Relaxed crystal structures

HgCd(SeCN)4 (I-4), relaxed in r2SCAN:
{"group": "I-4", "cell": {"a": 11.787, "c": 4.618}, "sites": [["Hg", "2a", 0, 0, 0], ["Cd", "2c", 0, 0.5, 0.25], ["C", "8g", 0.0778, 0.2719, 0.8719], ["N", "8g", 0.0486, 0.3539, 0.9906], ["Se", "8g", 0.1241, 0.1476, 0.6811]]}

CdZn(SeCN)4 (I-4), relaxed in r2SCAN:
{"group": "I-4", "cell": {"a": 11.307, "c": 4.831}, "sites": [["Cd", "2a", 0, 0, 0], ["Zn", "2c", 0, 0.5, 0.25], ["C", "8g", 0.0689, 0.283, 0.8903], ["N", "8g", 0.0412, 0.365, 0.0198], ["Se", "8g", 0.1152, 0.1587, 0.6857]]}

Cd(SeCN)2 (P21/c), relaxed in r2SCAN:
{"group": "P2_1/c", "cell": {"a": 6.011, "b": 6.863, "c": 7.904, "beta": 115.48}, "sites": [["Cd", "2a", 0, 0, 0], ["Se", "4e", 0.1693, 0.3327, 0.8736], ["C", "4e", 0.4511, 0.2253, 0.8918], ["N", "4e", 0.634, 0.1553, 0.905]]}

Cd(SeCN)2 (P21/c), relaxed in r2SCAN:
{"group": "P2_1/c", "cell": {"a": 5.919, "b": 6.981, "c": 7.468, "beta": 104.78}, "sites": [["Cd", "2a", 0, 0, 0], ["Se", "4e", 0.1484, 0.1385, 0.6904], ["C", "4e", 0.4527, 0.1509, 0.8097], ["N", "4e", 0.6505, 0.1482, 0.8866]]}

MgCd(SeCN)4 (P-1), relaxed in r2SCAN:
{"group": "P-1", "cell": {"a": 5.844, "b": 6.968, "c": 7.544, "alpha": 89.78, "beta": 106.58, "gamma": 88.37}, "sites": [["Cd", "1a", 0, 0, 0], ["Mg", "1g", 0, 0.5, 0.5], ["Se", "2i", 0.1347, 0.143, 0.6931], ["C", "2i", 0.4439, 0.1617, 0.8188], ["N", "2i", 0.6459, 0.1647, 0.9002], ["Se", "2i", 0.1543, 0.3518, 0.2055], ["C", "2i", 0.4689, 0.3646, 0.3106], ["N", "2i", 0.6717, 0.3872, 0.3793]]}

CaCd(SeCN)4 (P-1), relaxed in r2SCAN:
{"group": "P-1", "cell": {"a": 5.971, "b": 7.125, "c": 7.567, "alpha": 88.84, "beta": 104.05, "gamma": 91.93}, "sites": [["Cd", "1a", 0, 0, 0], ["Ca", "1g", 0, 0.5, 0.5], ["Se", "2i", 0.1589, 0.1251, 0.691], ["C", "2i", 0.4604, 0.1399, 0.8042], ["N", "2i", 0.6563, 0.1385, 0.8764], ["Se", "2i", 0.1497, 0.3583, 0.1722], ["C", "2i", 0.4446, 0.3453, 0.2989], ["N", "2i", 0.6374, 0.3504, 0.3806]]}

Cd(SeCN)2 (C2/m), relaxed in r2SCAN:
{"group": "C2/m", "cell": {"a": 11.343, "b": 4.125, "c": 6.711, "beta": 103.92}, "sites": [["Cd", "2a", 0, 0, 0], ["Se", "4i", 0.6118, 0, 0.2818], ["C", "4i", 0.755, 0, 0.2118], ["N", "4i", 0.8486, 0, 0.1696]]}

SrCd(SeCN)4 (P-1), relaxed in r2SCAN:
{"group": "P-1", "cell": {"a": 5.982, "b": 7.326, "c": 7.321, "alpha": 86.58, "beta": 100, "gamma": 95.19}, "sites": [["Cd", "1a", 0, 0, 0], ["Sr", "1g", 0, 0.5, 0.5], ["Se", "2i", 0.185, 0.1057, 0.6762], ["C", "2i", 0.4791, 0.1259, 0.786], ["N", "2i", 0.67, 0.1291, 0.8553], ["Se", "2i", 0.1566, 0.3578, 0.1406], ["C", "2i", 0.4354, 0.3425, 0.2762], ["N", "2i", 0.6166, 0.3452, 0.3663]]}

CaCd(SeCN)4 (I-4), relaxed in r2SCAN:
{"group": "I-4", "cell": {"a": 12.161, "c": 4.25}, "sites": [["Cd", "2a", 0, 0, 0], ["Ca", "2c", 0, 0.5, 0.25], ["C", "8g", 0.0836, 0.2638, 0.8419], ["N", "8g", 0.0535, 0.347, 0.9479], ["Se", "8g", 0.1317, 0.1376, 0.671]]}

CaCd(SeCN)4 (C2), relaxed in r2SCAN:
{"group": "I2", "cell": {"a": 11.793, "b": 4, "c": 12.619, "beta": 85.91}, "sites": [["Cd", "2a", 0, 0, 0], ["Ca", "2b", 0, 1.0805, 0.5], ["Se", "4c", 0.1585, 0.8088, 0.1396], ["C", "4c", 0.2847, 0.9935, 0.0804], ["N", "4c", 0.3711, 1.1054, 0.044], ["Se", "4c", 0.8649, 0.4368, 0.1212], ["C", "4c", 0.9153, 0.2955, 0.245], ["N", "4c", 0.9454, 0.1998, 0.3255]]}
